Relaxed structures: P42/mnm TaO2(100) on R-3c AlF3(01-12)

5 cells of TaO2(100) on 3 of AlF3(01-12), with [010] along [01-1-1]; the film is strained by +1.0% and +0.8% in the plane and −1.2% along its normal. The learned potential PET-MAD placed the film on the substrate, for up to three pairs of terminations. DFT then relaxed up to 6 Å on each side of the interface, with the rest of the substrate held and the rest of the film rigid, and the same atoms of each slab alone.

The strained slab of P42/mnm TaO2(100) alone (50 O and 25 Ta atoms), relaxed in r2SCAN+rVV10:
75
Lattice="0 4.9969 0 -14.3854 0 0 0 0 25.6" pbc="T T F"
O -13.795 4.285 6.583
O -10.913 4.965 7.004
O -2.294 4.966 7.004
O -7.967 4.58 7.099
O -5.24 4.58 7.1
Ta -12.489 4.253 8.008
Ta -0.718 4.252 8.006
Ta -9.526 4.421 8.127
Ta -3.681 4.421 8.128
Ta -6.604 3.856 8.409
O -13.796 2.949 8.823
O -10.954 3.11 8.823
O -2.253 3.11 8.823
O -8.347 3.02 8.956
O -4.861 3.019 8.956
O -12.344 0.638 9.359
O -0.864 0.636 9.358
O -6.603 0.373 9.482
O -9.503 0.724 9.48
O -3.705 0.723 9.48
Ta -13.798 1.734 10.448
Ta -11.056 1.813 10.482
Ta -7.9 1.766 10.466
Ta -5.307 1.766 10.467
Ta -2.151 1.812 10.481
O -9.517 2.83 11.43
O -3.691 2.831 11.431
O -12.376 2.937 11.445
O -0.832 2.938 11.446
O -6.604 2.882 11.591
O -10.91 0.396 11.848
O -2.297 0.395 11.849
O -13.796 0.366 11.886
O -8.048 0.358 11.867
O -5.159 0.358 11.867
Ta -12.357 4.294 12.913
Ta -9.48 4.294 12.913
Ta -6.603 4.294 12.913
Ta -3.726 4.294 12.913
Ta -0.849 4.294 12.913
O -13.797 3.213 13.972
O -10.92 3.213 13.972
O -8.043 3.213 13.972
O -5.165 3.213 13.972
O -2.288 3.213 13.972
O -12.36 0.671 14.375
O -9.483 0.671 14.375
O -6.606 0.671 14.375
O -3.729 0.671 14.375
O -0.852 0.671 14.375
Ta -13.797 1.816 15.352
Ta -10.92 1.816 15.352
Ta -8.043 1.816 15.352
Ta -5.166 1.816 15.352
Ta -2.289 1.816 15.352
O -12.36 2.95 16.41
O -9.483 2.95 16.41
O -6.606 2.95 16.41
O -3.729 2.95 16.41
O -0.852 2.95 16.41
O -13.791 0.587 16.989
O -10.914 0.587 16.989
O -8.037 0.587 16.989
O -5.16 0.587 16.989
O -2.283 0.587 16.989
Ta -12.351 4.332 17.716
Ta -9.474 4.332 17.716
Ta -6.597 4.332 17.716
Ta -3.72 4.332 17.716
Ta -0.843 4.332 17.716
O -13.791 3.926 18.95
O -10.914 3.926 18.95
O -8.037 3.926 18.95
O -5.16 3.926 18.95
O -2.283 3.926 18.95
